Relaxed structures from a DFT study of the fcc Au(111) / hcp Ru(0001) junction

They can include metastable forms and reference structures, such as a clean host or a free molecule. Learned potentials proposed many of the starting structures, and made any amorphous part.

The stack (Au63Ru80), relaxed in r2SCAN under constraints:
143
Lattice="10.6663 0 0 -5.3331 9.2373 0 0 0 34" pbc="T T F"
Au 6.154 0.237 6.5
Au 3.282 0.947 6.5
Au 0.41 1.658 6.5
Au 8.205 2.369 6.5
Au 5.333 3.079 6.5
Au 2.461 3.79 6.5
Au -0.41 4.5 6.5
Au 7.384 5.211 6.5
Au 4.513 5.921 6.5
Au 1.641 6.632 6.5
Au -1.231 7.342 6.5
Au -4.102 8.053 6.5
Au 3.692 8.764 6.5
Au 1.641 0.474 8.831
Au 9.436 1.184 8.831
Au 6.564 1.895 8.831
Au 3.692 2.605 8.831
Au 0.82 3.316 8.831
Au -2.051 4.027 8.831
Au 5.743 4.737 8.831
Au 2.872 5.448 8.831
Au 0 6.158 8.831
Au -2.872 6.869 8.831
Au 4.923 7.579 8.831
Au 2.051 8.29 8.831
Au -0.82 9 8.831
Au 2.006 2.133 11.142
Au -0.858 2.836 11.139
Au 1.194 4.98 11.129
Au 0.438 7.846 11.138
Au -2.427 8.551 11.144
Au 5.325 9.189 11.149
Au 7.817 0.7 11.175
Au 4.938 1.456 11.167
Au 6.935 3.578 11.183
Au 4.076 4.241 11.174
Au -1.659 5.703 11.175
Au 6.173 6.375 11.155
Au 3.298 7.089 11.154
Au 3.237 1.048 13.449
Au 0.269 1.535 13.447
Au 1.647 6.599 13.447
Au -3.99 8.017 13.448
Au 6.181 0.334 13.506
Au 8.12 2.422 13.48
Au 2.311 3.824 13.476
Au -0.507 4.444 13.478
Au 4.578 5.867 13.479
Au -1.097 7.409 13.48
Au 5.276 3.113 13.648
Au 7.39 5.213 13.617
Au 3.686 8.642 13.585
Au 4.531 0.241 15.786
Au 1.601 0.422 15.765
Au 8.74 1.093 15.811
Au 3.382 2.833 15.793
Au 0.249 2.953 15.792
Au 6.98 3.549 15.849
Au 3.053 5.613 15.803
Au 0.147 5.797 15.806
Au -2.479 6.87 15.785
Au 5.323 7.327 15.788
Au 1.715 8.162 15.809
Ru 1.665 1.947 18.109
Ru 4.352 1.907 18.145
Ru 7.006 1.926 18.118
Ru 5.651 4.231 18.137
Ru -2.333 4.253 18.138
Ru 1.659 6.543 18.144
Ru -2.33 8.842 18.102
Ru -5.011 8.852 18.128
Ru -0.975 1.954 18.166
Ru 0.317 4.247 18.17
Ru 3.008 4.216 18.171
Ru -3.705 6.539 18.151
Ru -1.036 6.55 18.163
Ru 4.321 6.534 18.169
Ru 0.339 8.859 18.17
Ru 3.015 8.867 18.158
Ru 0.337 1.163 20.215
Ru 2.999 1.153 20.196
Ru 5.675 1.153 20.226
Ru 8.333 1.157 20.223
Ru -1.002 3.478 20.232
Ru 1.661 3.466 20.232
Ru 4.327 3.46 20.227
Ru 6.994 3.467 20.192
Ru -2.345 5.781 20.221
Ru 0.329 5.789 20.25
Ru 5.646 5.769 20.233
Ru -3.679 8.088 20.202
Ru -1.008 8.089 20.223
Ru 1.673 8.077 20.246
Ru 4.33 8.085 20.231
Ru 2.982 5.774 20.253
Ru -1.003 1.929 22.383
Ru 1.664 1.926 22.378
Ru 4.33 1.924 22.38
Ru 6.998 1.933 22.386
Ru -2.343 4.238 22.388
Ru 0.326 4.238 22.387
Ru 2.998 4.234 22.39
Ru 5.666 4.233 22.386
Ru -3.674 6.548 22.381
Ru -1.01 6.547 22.389
Ru 1.661 6.548 22.397
Ru 4.329 6.546 22.388
Ru -5.003 8.857 22.381
Ru -2.339 8.856 22.374
Ru 0.329 8.858 22.387
Ru 2.998 8.861 22.389
Ru 0.329 1.158 24.536
Ru 2.995 1.158 24.536
Ru 5.662 1.158 24.536
Ru 8.328 1.158 24.536
Ru -1.005 3.467 24.536
Ru 1.662 3.467 24.536
Ru 4.328 3.467 24.536
Ru 6.995 3.467 24.536
Ru -2.338 5.776 24.536
Ru 0.329 5.776 24.536
Ru 2.995 5.776 24.536
Ru 5.662 5.776 24.536
Ru -3.671 8.086 24.536
Ru -1.005 8.086 24.536
Ru 1.662 8.086 24.536
Ru 4.328 8.086 24.536
Ru -1.005 1.927 26.684
Ru 1.662 1.927 26.684
Ru 4.328 1.927 26.684
Ru 6.995 1.927 26.684
Ru -2.338 4.237 26.684
Ru 0.329 4.237 26.684
Ru 2.995 4.237 26.684
Ru 5.662 4.237 26.684
Ru -3.671 6.546 26.684
Ru -1.005 6.546 26.684
Ru 1.662 6.546 26.684
Ru 4.328 6.546 26.684
Ru -5.005 8.855 26.684
Ru -2.338 8.855 26.684
Ru 0.329 8.855 26.684
Ru 2.995 8.855 26.684

The stack (Au66Ru80), relaxed in r2SCAN under constraints:
146
Lattice="10.6663 0 0 -5.3331 9.2373 0 0 0 34" pbc="T T F"
Au 6.154 0.237 6.5
Au 3.282 0.947 6.5
Au 0.41 1.658 6.5
Au 8.205 2.369 6.5
Au 5.333 3.079 6.5
Au 2.461 3.79 6.5
Au -0.41 4.5 6.5
Au 7.384 5.211 6.5
Au 4.513 5.921 6.5
Au 1.641 6.632 6.5
Au -1.231 7.342 6.5
Au -4.102 8.053 6.5
Au 3.692 8.764 6.5
Au 1.641 0.474 8.831
Au 9.436 1.184 8.831
Au 6.564 1.895 8.831
Au 3.692 2.605 8.831
Au 0.82 3.316 8.831
Au -2.051 4.027 8.831
Au 5.743 4.737 8.831
Au 2.872 5.448 8.831
Au 0 6.158 8.831
Au -2.872 6.869 8.831
Au 4.923 7.579 8.831
Au 2.051 8.29 8.831
Au -0.82 9 8.831
Au 7.777 0.691 11.134
Au 2.044 2.165 11.138
Au -0.851 2.82 11.138
Au 1.212 4.994 11.135
Au 0.406 7.816 11.134
Au -2.44 8.526 11.133
Au -5.305 9.223 11.137
Au 4.922 1.479 11.162
Au 6.938 3.566 11.205
Au 4.124 4.288 11.207
Au -1.695 5.656 11.162
Au 6.156 6.359 11.203
Au 3.325 7.077 11.161
Au 3.244 0.999 13.439
Au -0.457 4.441 13.442
Au 3.751 8.759 13.439
Au 6.059 0.242 13.462
Au 0.405 1.654 13.457
Au 8.122 2.277 13.459
Au 2.411 3.896 13.459
Au 1.683 6.702 13.462
Au -1.199 7.259 13.463
Au -3.993 8.025 13.456
Au 5.258 3.097 13.696
Au 7.384 5.141 13.699
Au 4.552 5.962 13.694
Au 1.747 0.888 15.943
Au 9.73 0.875 15.941
Au 0.391 3.207 15.941
Au 0.404 7.813 15.92
Au 4.452 0.966 15.984
Au 7.062 0.986 15.994
Au 3.347 3.326 16.003
Au 8.131 3.379 15.999
Au 5.72 4.734 16.036
Au -1.029 5.508 15.985
Au 1.827 5.46 15.992
Au 5.715 7.495 16
Au 3.116 7.73 15.984
Au -2.346 7.76 15.996
Ru 0.395 1.653 18.389
Ru 3.072 1.662 18.399
Ru 5.728 1.655 18.414
Ru 8.389 1.663 18.397
Ru -0.949 3.967 18.398
Ru 1.741 3.964 18.397
Ru 4.41 3.97 18.435
Ru 7.052 3.97 18.435
Ru -2.272 6.271 18.414
Ru 0.395 6.274 18.39
Ru 3.063 6.272 18.413
Ru 5.73 6.259 18.435
Ru -3.608 8.571 18.398
Ru -0.936 8.581 18.391
Ru 1.728 8.581 18.39
Ru 4.398 8.57 18.398
Ru 0.397 0.118 20.477
Ru 3.063 0.115 20.471
Ru 5.731 0.117 20.469
Ru 8.399 0.117 20.469
Ru -0.932 2.424 20.477
Ru 1.729 2.421 20.477
Ru 4.396 2.424 20.488
Ru 7.068 2.426 20.489
Ru -2.268 4.731 20.487
Ru 0.399 4.732 20.47
Ru 3.065 4.73 20.489
Ru 5.731 4.734 20.522
Ru -3.605 7.045 20.49
Ru -0.937 7.041 20.468
Ru 1.734 7.042 20.468
Ru 4.4 7.044 20.487
Ru 5.732 1.649 22.644
Ru 0.398 1.654 22.638
Ru 3.064 1.652 22.639
Ru 8.399 1.652 22.638
Ru -0.933 3.963 22.639
Ru 1.73 3.962 22.639
Ru 4.396 3.961 22.65
Ru 7.068 3.961 22.65
Ru -2.265 6.275 22.644
Ru 0.398 6.274 22.636
Ru 3.061 6.274 22.643
Ru 5.731 6.275 22.65
Ru -3.601 8.583 22.639
Ru -0.934 8.581 22.636
Ru 1.73 8.581 22.635
Ru 4.397 8.582 22.639
Ru 0.4 0.115 24.792
Ru 3.066 0.115 24.792
Ru 5.733 0.115 24.792
Ru 8.399 0.115 24.792
Ru -0.934 2.424 24.792
Ru 1.733 2.424 24.792
Ru 4.4 2.424 24.792
Ru 7.066 2.424 24.792
Ru -2.267 4.733 24.792
Ru 0.4 4.733 24.792
Ru 3.066 4.733 24.792
Ru 5.733 4.733 24.792
Ru -3.6 7.043 24.792
Ru -0.934 7.043 24.792
Ru 1.733 7.043 24.792
Ru 4.4 7.043 24.792
Ru 0.4 1.654 26.939
Ru 3.066 1.654 26.939
Ru 5.733 1.654 26.939
Ru 8.399 1.654 26.939
Ru -0.934 3.964 26.939
Ru 1.733 3.964 26.939
Ru 4.4 3.964 26.939
Ru 7.066 3.964 26.939
Ru -2.267 6.273 26.939
Ru 0.4 6.273 26.939
Ru 3.066 6.273 26.939
Ru 5.733 6.273 26.939
Ru -3.6 8.582 26.939
Ru -0.934 8.582 26.939
Ru 1.733 8.582 26.939
Ru 4.4 8.582 26.939

One of the parted halves (Au65), relaxed in r2SCAN with the first 26 atoms held:
65
Lattice="10.6663 0 0 -5.3331 9.2373 0 0 0 34" pbc="T T F"
Au 6.154 0.237 6.5
Au 3.282 0.947 6.5
Au 0.41 1.658 6.5
Au 8.205 2.369 6.5
Au 5.333 3.079 6.5
Au 2.461 3.79 6.5
Au -0.41 4.5 6.5
Au 7.384 5.211 6.5
Au 4.513 5.921 6.5
Au 1.641 6.632 6.5
Au -1.231 7.342 6.5
Au -4.102 8.053 6.5
Au 3.692 8.764 6.5
Au 1.641 0.474 8.831
Au 9.436 1.184 8.831
Au 6.564 1.895 8.831
Au 3.692 2.605 8.831
Au 0.82 3.316 8.831
Au -2.051 4.027 8.831
Au 5.743 4.737 8.831
Au 2.872 5.448 8.831
Au 0 6.158 8.831
Au -2.872 6.869 8.831
Au 4.923 7.579 8.831
Au 2.051 8.29 8.831
Au -0.82 9 8.831
Au 10.608 0.005 11.156
Au 7.737 0.716 11.156
Au 4.865 1.427 11.156
Au 1.993 2.137 11.156
Au -0.879 2.848 11.156
Au 6.916 3.559 11.156
Au 4.044 4.269 11.156
Au 1.172 4.979 11.156
Au -1.699 5.69 11.156
Au 6.096 6.4 11.156
Au 3.223 7.111 11.156
Au 0.352 7.822 11.156
Au -2.52 8.532 11.156
Au 6.037 0.25 13.481
Au 3.165 0.96 13.481
Au 0.293 1.67 13.481
Au 8.088 2.381 13.481
Au 5.217 3.092 13.481
Au 2.344 3.802 13.482
Au -0.527 4.512 13.481
Au 7.267 5.223 13.481
Au 4.395 5.934 13.481
Au 1.523 6.644 13.481
Au -1.347 7.355 13.481
Au -4.22 8.065 13.481
Au 3.575 8.775 13.481
Au 1.493 0.5 15.833
Au 9.286 1.209 15.833
Au 6.416 1.92 15.834
Au 3.545 2.631 15.833
Au 0.671 3.34 15.834
Au -2.201 4.052 15.833
Au 5.595 4.764 15.834
Au 2.723 5.473 15.834
Au -0.149 6.183 15.834
Au -3.02 6.895 15.834
Au 4.775 7.605 15.834
Au 1.902 8.315 15.833
Au -0.969 9.026 15.833

One of the parted halves (Ru80), relaxed in r2SCAN with the first 32 atoms held:
80
Lattice="10.6663 0 0 -5.3331 9.2373 0 0 0 34" pbc="T T F"
Ru 0.298 1.227 24.698
Ru 2.964 1.227 24.698
Ru 5.631 1.227 24.698
Ru 8.297 1.227 24.698
Ru -1.036 3.537 24.698
Ru 1.631 3.537 24.698
Ru 4.297 3.537 24.698
Ru 6.964 3.537 24.698
Ru -2.369 5.846 24.698
Ru 0.298 5.846 24.698
Ru 2.964 5.846 24.698
Ru 5.631 5.846 24.698
Ru -3.702 8.155 24.698
Ru -1.036 8.155 24.698
Ru 1.631 8.155 24.698
Ru 4.297 8.155 24.698
Ru 1.631 0.457 26.845
Ru 4.297 0.457 26.845
Ru 6.964 0.457 26.845
Ru 9.631 0.457 26.845
Ru 0.298 2.767 26.845
Ru 2.964 2.767 26.845
Ru 5.631 2.767 26.845
Ru 8.297 2.767 26.845
Ru -1.036 5.076 26.845
Ru 1.631 5.076 26.845
Ru 4.297 5.076 26.845
Ru 6.964 5.076 26.845
Ru -2.369 7.385 26.845
Ru 0.298 7.385 26.845
Ru 2.964 7.385 26.845
Ru 5.631 7.385 26.845
Ru 1.63 0.456 18.314
Ru 4.297 0.456 18.314
Ru 6.964 0.456 18.315
Ru 9.63 0.457 18.315
Ru 0.298 2.765 18.315
Ru 2.964 2.766 18.314
Ru 5.63 2.765 18.314
Ru 8.297 2.765 18.314
Ru -1.036 5.075 18.314
Ru 1.63 5.075 18.314
Ru 4.298 5.075 18.314
Ru 6.964 5.075 18.314
Ru -2.369 7.385 18.314
Ru 0.297 7.384 18.314
Ru 2.964 7.385 18.314
Ru 5.631 7.384 18.315
Ru 0.298 1.227 20.39
Ru 2.964 1.227 20.388
Ru 5.631 1.227 20.389
Ru 8.297 1.227 20.389
Ru -1.036 3.536 20.388
Ru 1.631 3.537 20.389
Ru 4.298 3.536 20.389
Ru 6.964 3.537 20.389
Ru -2.369 5.846 20.389
Ru 0.298 5.846 20.389
Ru 2.964 5.846 20.389
Ru 5.631 5.846 20.389
Ru -3.702 8.155 20.389
Ru -1.035 8.155 20.389
Ru 1.631 8.155 20.389
Ru 4.297 8.155 20.389
Ru 1.63 0.456 22.551
Ru 4.297 0.456 22.551
Ru 6.963 0.456 22.551
Ru 9.63 0.456 22.551
Ru 0.297 2.766 22.551
Ru 2.964 2.766 22.551
Ru 5.63 2.766 22.551
Ru 8.297 2.766 22.551
Ru -1.036 5.075 22.551
Ru 1.63 5.075 22.551
Ru 4.297 5.075 22.551
Ru 6.963 5.075 22.551
Ru -2.37 7.384 22.551
Ru 0.297 7.384 22.551
Ru 2.963 7.384 22.551
Ru 5.63 7.384 22.551
